Relaxed surfaces of KTaB2O6 (Pna21)

Miller indices refer to the conventional cell with roughly a = 7.7 Å, b = 7.3 Å, c = 9.3 Å. A slab's termination, or an adsorbate's site, needn't be the most stable one. Unless it was free, the lattice is the bulk crystal's, which may come from another functional.

A (100) slab (16 B, 8 K, 48 O and 8 Ta atoms), relaxed in r2SCAN with the first 42 atoms held:
80
Lattice="7.3491 0 0 0 9.3385 0 0 0 32.1078" pbc="T T F"
K 5.511 9.326 12.102
K 1.839 4.656 12.321
O 5.094 3.677 12.801
O 0.648 0.53 13.337
O 0.458 7.028 13.271
Ta 1.908 8.335 13.436
O 3.224 6.959 13.84
O 3.296 0.415 13.916
B 6.799 6.344 13.874
O 5.567 7.009 13.946
B 0.687 1.702 14.007
O 1.892 2.34 14.32
O 6.971 5.085 14.349
B 4.361 6.372 14.259
B 3.124 1.674 14.392
O 6.898 2.29 14.425
Ta 5.582 3.665 14.829
O 4.322 5.199 14.928
O 4.132 2.359 14.994
O 1.419 8.346 15.465
K 5.513 9.326 15.945
K 1.836 4.656 16.163
O 5.93 3.677 16.643
O 3.217 7.028 17.113
O 3.027 0.53 17.179
Ta 1.767 8.335 17.278
B 4.225 6.344 17.716
O 0.451 6.959 17.683
O 0.378 0.415 17.758
B 2.988 1.702 17.849
O 5.457 7.009 17.788
B 6.662 6.372 18.101
B 0.551 1.674 18.234
O 1.782 2.34 18.162
O 4.053 5.085 18.192
O 4.125 2.29 18.267
Ta 5.441 3.665 18.672
O 6.891 2.359 18.837
O 6.701 5.199 18.771
O 2.255 8.346 19.307
K 5.511 9.326 19.787
K 1.839 4.656 20.005
O 1.135 8.218 7.887
K 5.85 8.941 8.234
O 3.001 0.548 9.376
O 3.422 7.093 9.351
Ta 1.82 8.252 9.511
B 4.383 6.349 9.921
O 5.676 6.909 9.966
O 0.368 0.29 10.108
B 2.932 1.676 10.097
B 6.849 6.222 10.299
O 0.676 6.834 10.255
O 4.081 2.384 10.36
O 4.192 5.091 10.429
B 0.524 1.546 10.546
O 1.755 2.196 10.632
O 6.79 4.91 10.686
O 6.761 2.273 10.935
Ta 5.377 3.62 11.029
O 2.34 8.386 11.67
O 5.009 3.716 20.438
Ta 1.972 8.289 21.079
O 0.588 6.942 21.173
O 0.559 0.241 21.422
O 5.594 6.865 21.476
B 6.825 6.215 21.561
O 3.157 0.422 21.679
O 3.268 7.053 21.748
B 0.5 1.553 21.809
O 6.673 2.165 21.853
O 6.981 4.959 22
B 4.417 6.345 22.011
O 1.673 2.24 22.142
B 2.966 1.68 22.186
Ta 5.529 3.582 22.597
O 4.348 5.218 22.732
O 3.927 2.424 22.757
K 1.499 4.272 23.874
O 6.214 3.549 24.221

A (011) slab (16 B, 8 K, 48 O and 8 Ta atoms), relaxed in r2SCAN with the first 32 atoms held:
80
Lattice="7.6845 0 0 0 11.8835 0 0 0 27.1104" pbc="T T F"
O 0.589 5.844 11.328
O 3.253 11.786 11.328
O 6.559 3.654 11.649
Ta 6.46 5.638 11.608
O 4.968 9.595 11.649
Ta 5.067 11.58 11.608
Ta 2.618 5.551 11.719
Ta 1.224 11.492 11.719
O 2.138 3.577 11.932
O 1.705 9.519 11.932
O 4.432 5.327 11.985
O 7.095 11.269 11.985
O 2.213 5.818 13.603
O 6.625 5.768 13.555
O 4.902 11.71 13.555
O 1.629 11.759 13.603
K 0.109 2.542 13.939
K 3.951 2.544 13.937
K 3.733 8.484 13.939
K 7.575 8.486 13.937
B 6.022 5.682 14.771
B 5.504 11.624 14.771
B 1.795 5.576 14.861
B 2.047 11.518 14.861
O 5.95 4.397 15.327
O 5.577 10.339 15.327
O 5.98 0.836 15.414
O 2.108 4.33 15.413
O 5.547 6.778 15.414
O 1.734 10.271 15.413
O 2.717 0.58 15.555
O 1.125 6.522 15.555
K 3.383 8.261 7.525
O 4.833 10.362 7.596
O 1.109 9.846 7.718
K 7.204 0.229 7.959
O 0.493 4.469 8.553
K 3.298 0.615 8.7
K 7.604 7.315 8.753
B 5.208 10.182 8.842
B 1.378 9.949 9
B 6.938 4.195 9.173
B 1.659 4.196 9.287
O 6.532 2.875 9.425
O 5.393 8.876 9.405
O 6.192 5.235 9.583
O 1.815 2.853 9.66
O 2.524 5.131 9.696
O 1.947 8.81 9.663
O 5.462 11.259 9.684
O 1.174 11.088 9.766
B 6.18 2.677 10.781
B 5.447 8.661 10.786
B 1.706 2.654 11.043
B 2.15 8.618 11.024
O 5.501 1.588 11.209
O 6.044 7.52 11.225
O 1.072 1.527 11.44
O 2.788 7.472 11.395
B 5.713 4.186 16.701
B 5.715 10.02 16.72
B 2 4.05 16.796
B 1.719 9.985 16.805
O 2.482 2.818 17.14
O 6.08 2.904 17.094
O 1.201 8.825 17.16
O 5.278 8.883 17.195
Ta 6.304 1.048 17.343
Ta 2.546 0.941 17.44
Ta 1.284 6.875 17.431
O 6.296 11.029 17.447
O 1.445 4.905 17.643
O 5.189 5.03 17.566
O 3.16 7.022 17.62
O 2.208 10.949 17.641
O 0.478 1.126 17.687
Ta 5.161 7.009 17.9
O 4.344 0.955 17.977
O 7.219 6.905 18.015
O 5.005 7.16 19.605

A (001) slab (16 B, 8 K, 48 O and 8 Ta atoms), relaxed in r2SCAN with the first 46 atoms held:
80
Lattice="7.3491 0 0 0 7.6845 0 0 0 34.1229" pbc="T T F"
O 0.648 1.125 12.335
O 3.027 4.968 12.335
O 3.296 1.705 12.449
O 0.378 5.547 12.449
K 5.513 3.733 12.878
K 5.511 7.575 12.878
Ta 1.908 1.224 13.869
O 1.419 3.253 13.857
Ta 1.767 5.067 13.869
O 2.255 7.095 13.857
O 0.458 1.06 15.175
O 3.224 1.629 15.244
O 5.567 1.734 15.194
O 3.217 4.902 15.175
O 0.451 5.471 15.244
O 5.457 5.577 15.194
B 4.361 2.047 15.832
B 6.662 5.889 15.832
B 6.799 1.662 15.86
B 4.225 5.504 15.86
O 4.322 2.717 17.004
O 6.701 6.559 17.004
O 6.971 2.138 17.119
O 4.053 5.98 17.119
K 1.839 0.109 17.547
K 1.836 3.951 17.547
O 5.094 0.589 18.527
Ta 5.582 2.618 18.538
O 5.93 4.432 18.527
Ta 5.441 6.46 18.538
O 4.132 2.783 19.845
O 6.891 6.625 19.845
O 1.892 2.108 19.863
O 6.898 2.213 19.913
O 1.782 5.95 19.863
O 4.125 6.056 19.913
B 0.687 1.795 20.501
B 3.124 2.18 20.529
B 2.988 5.638 20.501
B 0.551 6.022 20.529
O 0.648 1.125 21.674
O 3.027 4.968 21.674
O 3.296 1.705 21.788
O 0.378 5.547 21.788
K 5.513 3.733 22.216
K 5.511 7.575 22.216
O 0.021 2.481 8.13
O 3.653 6.324 8.13
K 1.433 0.192 8.607
K 2.242 4.034 8.607
O 5.597 0.531 8.874
O 5.426 4.374 8.874
Ta 5.933 2.506 9.199
Ta 5.091 6.348 9.199
O 4.135 2.391 10.284
O 6.888 6.233 10.284
O 1.84 2.277 10.618
O 1.835 6.119 10.618
O 6.854 2.537 10.858
O 4.169 6.379 10.858
B 3.149 2.105 11.156
B 0.525 5.947 11.156
B 0.686 1.976 11.304
B 2.989 5.818 11.304
O 1.374 3.273 23.122
O 2.301 7.115 23.122
Ta 1.924 1.237 23.246
Ta 1.75 5.079 23.246
O 0.498 0.982 24.514
O 3.272 1.745 24.543
O 3.177 4.825 24.514
O 0.403 5.587 24.543
O 5.589 1.479 24.732
O 5.435 5.321 24.732
B 6.658 0.686 25.054
B 4.44 2.158 25.056
B 4.366 4.528 25.054
B 6.584 6.001 25.056
O 4.607 3.351 25.729
O 6.417 7.194 25.729

A (210) slab (24 B, 12 K, 72 O and 12 Ta atoms), relaxed in r2SCAN with the first 56 atoms held:
120
Lattice="9.3385 0 0 0 16.5858 0 0 0 28.9094" pbc="T T F"
O 2.311 9.988 12.201
B 2.995 8.815 12.268
O 8.809 10.126 12.347
B 2.967 0.223 12.545
Ta 5.673 15.462 12.486
Ta 5.673 7.295 12.551
O 8.923 1.326 12.736
O 2.379 1.425 12.702
O 7.048 8.648 12.803
O 4.254 8.747 12.769
Ta 1.004 2.778 12.953
B 7.636 9.85 12.959
Ta 1.004 11.196 13.019
B 7.664 1.258 13.237
O 4.14 16.533 13.157
O 6.98 0.085 13.304
O 8.809 3.941 13.449
O 2.311 4.14 13.479
K 0.013 6.716 13.507
K 0.013 15.007 13.506
O 6.999 2.383 13.744
O 6.999 10.773 13.794
O 5.662 14.314 13.932
B 7.636 3.596 14.025
O 2.379 12.175 13.987
O 8.923 12.204 14.087
O 5.662 6.762 14.319
B 7.664 11.831 14.429
B 2.995 4.754 14.48
O 0.993 9.824 14.59
O 4.254 4.381 14.822
O 7.048 4.41 14.923
B 2.967 12.99 14.884
O 0.993 2.272 14.977
O 2.329 5.813 15.115
O 2.329 14.203 15.166
K 4.682 1.579 15.403
K 4.682 9.869 15.402
O 6.98 12.446 15.43
O 4.14 12.645 15.46
O 2.311 16.501 15.606
B 2.995 15.328 15.672
O 8.809 0.053 15.752
Ta 5.673 5.389 15.891
B 2.967 6.736 15.95
Ta 5.673 13.807 15.956
O 8.923 7.838 16.141
O 2.379 7.938 16.107
O 7.048 15.161 16.207
O 4.254 15.26 16.174
Ta 1.004 1.123 16.424
Ta 1.004 9.291 16.358
B 7.636 16.363 16.364
O 4.14 6.46 16.562
B 7.664 7.771 16.642
O 6.98 6.598 16.709
O 1.531 4.324 8.242
O 1.769 12.122 8.47
O 8.577 3.198 9.491
O 8.66 11.602 9.601
O 8.703 14.302 9.636
K 4.262 12.005 9.748
Ta 0.783 12.875 9.708
Ta 0.721 4.462 9.762
K 8.517 8.875 9.884
O 6.508 10.568 9.897
B 7.286 11.613 9.869
K 8.824 0.517 10.011
O 8.642 5.847 9.959
B 7.32 3.082 10.089
O 6.767 12.933 10.14
O 2.278 14.182 10.146
B 7.507 14.069 10.278
O 6.667 1.994 10.398
O 6.754 4.37 10.435
B 7.455 5.522 10.551
O 2.104 5.613 10.728
B 2.971 14.908 11.024
O 1.228 3.159 11.154
K 4.361 3.422 11.184
O 4.332 14.773 11.232
O 7.056 15.015 11.187
O 6.94 6.449 11.436
B 2.868 6.494 11.383
O 1.056 12.325 11.549
O 4.215 6.298 11.69
O 2.301 7.701 11.793
O 2.297 15.887 11.758
O 6.97 8.885 17.117
O 6.966 0.698 17.151
O 8.884 10.288 17.22
O 5.725 4.261 17.361
O 2.271 10.137 17.474
B 7.538 10.092 17.526
O 2.387 1.571 17.722
O 9.002 1.813 17.678
K 9.03 13.164 17.726
O 5.897 13.427 17.755
B 7.64 1.678 17.885
O 6.774 10.973 18.182
B 2.786 11.063 18.359
O 2.085 12.216 18.474
O 1.998 14.592 18.512
B 2.838 2.517 18.632
O 6.947 2.404 18.763
O 2.097 3.653 18.769
B 2.65 13.503 18.82
K 4.155 16.069 18.899
B 2.617 4.973 19.041
O 1.839 6.018 19.012
K 3.848 7.711 19.026
O 3.973 10.739 18.95
Ta 5.39 12.124 19.147
Ta 5.452 3.711 19.202
K 8.931 4.58 19.161
O 4.033 2.284 19.274
O 3.991 4.984 19.308
O 3.908 13.388 19.419
O 6.438 4.464 20.44
O 6.2 12.261 20.668

A (210) slab (40 B, 20 K, 120 O and 20 Ta atoms), relaxed in r2SCAN with the first 56 atoms held:
200
Lattice="9.3385 0 0 0 16.5858 0 0 0 35.7193" pbc="T T F"
O 2.311 16.501 15.606
B 2.995 15.328 15.672
O 8.809 0.053 15.752
Ta 5.673 5.389 15.891
B 2.967 6.736 15.95
Ta 5.673 13.807 15.956
O 8.923 7.838 16.141
O 2.379 7.938 16.107
O 7.048 15.161 16.207
O 4.254 15.26 16.174
Ta 1.004 1.123 16.424
Ta 1.004 9.291 16.358
B 7.636 16.363 16.364
O 4.14 6.46 16.562
B 7.664 7.771 16.642
O 6.98 6.598 16.709
K 0.013 4.934 16.911
O 8.809 10.454 16.854
O 2.311 10.653 16.884
K 0.013 13.229 16.912
O 6.999 8.896 17.149
O 6.999 0.7 17.199
O 5.662 4.241 17.337
O 2.379 2.102 17.392
B 7.636 10.109 17.43
O 8.923 2.131 17.492
O 5.662 13.275 17.724
B 7.664 1.758 17.834
B 2.995 11.267 17.885
O 0.993 16.336 17.995
O 4.254 10.894 18.227
B 2.967 2.917 18.289
O 7.048 10.923 18.328
O 0.993 8.784 18.382
O 2.329 12.325 18.52
O 2.329 4.13 18.571
O 6.98 2.373 18.835
K 4.682 8.091 18.808
K 4.682 16.382 18.807
O 4.14 2.572 18.865
O 2.311 6.428 19.011
B 2.995 5.255 19.077
O 8.809 6.565 19.157
Ta 5.673 11.902 19.296
Ta 5.673 3.734 19.361
B 2.967 13.248 19.355
O 8.923 14.351 19.546
O 2.379 14.45 19.512
O 7.048 5.088 19.612
O 4.254 5.187 19.579
B 7.636 6.29 19.769
Ta 1.004 7.636 19.829
Ta 1.004 15.804 19.763
O 4.14 12.973 19.967
B 7.664 14.283 20.047
O 6.98 13.11 20.114
O 1.259 4.283 8.396
O 1.8 12.083 8.643
O 8.686 14.276 9.567
O 8.63 11.573 9.665
O 8.388 3.142 9.811
Ta 0.744 12.857 9.811
O 6.454 10.576 9.942
B 7.25 11.606 9.888
K 4.226 12.003 9.851
Ta 0.559 4.372 9.972
K 8.34 8.797 9.955
K 8.689 0.517 10.058
O 6.733 12.94 10.095
O 8.495 5.789 10.188
B 7.48 14.073 10.195
O 2.167 14.23 10.286
B 7.165 3.072 10.475
B 7.24 5.573 10.665
O 6.531 1.984 10.829
O 6.609 4.37 10.782
O 1.85 5.593 10.895
O 7.025 15.065 11.047
O 6.56 6.678 11.142
B 2.935 14.91 11.136
O 1.314 3.004 11.208
K 4.209 3.405 11.353
O 4.27 14.657 11.352
B 2.641 6.501 11.462
O 2.081 7.762 11.738
O 0.916 12.384 11.686
O 3.946 6.279 11.817
O 2.335 15.956 11.866
B 2.798 8.872 12.141
O 2.194 10.073 12.094
Ta 5.726 15.419 12.448
Ta 5.433 7.374 12.515
O 8.712 10.075 12.463
B 3.045 0.289 12.608
O 4.092 8.786 12.585
O 8.956 1.324 12.782
O 6.798 8.731 12.782
O 4.368 0.161 12.904
Ta 1.026 2.724 13.046
B 7.493 9.869 13.015
O 2.42 1.383 13.067
Ta 0.925 11.152 13.096
O 6.987 0.098 13.212
B 7.663 1.283 13.214
O 8.795 3.962 13.313
K 0.023 6.838 13.438
O 2.309 4.128 13.517
K 0.13 15.117 13.461
O 5.774 14.262 13.83
O 7.073 2.365 13.864
O 6.943 10.748 13.934
B 7.66 3.615 13.997
O 2.273 12.108 14.117
O 8.873 12.185 14.147
O 5.596 6.656 14.165
B 2.993 4.748 14.504
B 7.623 11.81 14.505
O 1.019 9.746 14.565
O 4.246 4.384 14.873
O 7.091 4.477 14.881
B 2.929 12.986 14.889
O 0.921 2.355 15.046
O 2.329 5.823 15.114
K 4.52 10.071 15.112
O 2.322 14.22 15.144
K 4.693 1.659 15.213
O 4.141 12.693 15.412
O 6.967 12.449 15.509
O 2.298 0.576 20.211
O 8.811 0.332 20.308
K 0.024 11.367 20.507
K 9.189 2.954 20.607
O 6.998 7.202 20.605
O 6.991 15.391 20.575
O 5.591 10.671 20.673
B 7.598 0.039 20.831
O 2.421 8.549 20.838
O 8.915 8.641 20.847
B 2.954 1.215 21.214
O 5.689 3.279 21.155
B 7.662 8.278 21.215
O 4.204 0.841 21.572
O 6.942 0.917 21.603
O 0.927 6.369 21.554
B 2.991 9.411 21.723
O 2.274 2.277 21.785
O 2.404 10.66 21.855
O 1.105 15.35 21.889
O 6.978 8.898 22.202
K 4.693 6.188 22.281
K 4.799 14.494 22.258
O 4.126 9.064 22.407
B 2.994 11.743 22.505
O 2.318 12.928 22.507
Ta 5.594 1.874 22.624
B 2.824 3.157 22.704
Ta 5.695 10.302 22.674
O 7.09 11.642 22.652
O 9.038 12.864 22.815
O 2.129 4.295 22.937
O 4.287 11.702 22.937
O 8.761 4.239 23.134
B 7.714 12.736 23.112
Ta 0.764 5.651 23.204
O 4.042 2.95 23.257
Ta 1.057 14.192 23.271
O 6.864 2.952 23.625
B 7.467 4.153 23.579
O 8.615 6.746 23.903
O 7.004 13.655 23.853
O 5.585 0.641 24.033
O 6.75 5.263 23.981
B 7.31 6.524 24.258
K 8.878 9.62 24.366
O 8.939 14.954 24.367
O 5.984 10.022 24.511
O 1.891 6.347 24.577
B 7.604 14.701 24.584
O 2.355 14.546 24.673
O 6.519 7.432 24.825
O 1.939 8.655 24.937
O 1.862 11.041 24.89
B 2.571 7.452 25.054
B 2.496 9.954 25.244
O 6.836 15.381 25.433
O 3.826 7.236 25.531
B 2.811 15.539 25.524
O 2.063 0.086 25.625
Ta 5.228 8.653 25.747
K 4.019 12.508 25.662
B 2.58 1.419 25.832
O 1.784 2.449 25.777
K 3.671 4.228 25.764
Ta 5.413 0.168 25.909
K 8.896 1.022 25.868
O 3.718 9.884 25.908
O 3.961 1.453 26.054
O 4.016 15.336 26.153
O 6.469 0.942 27.076
O 5.928 8.742 27.324
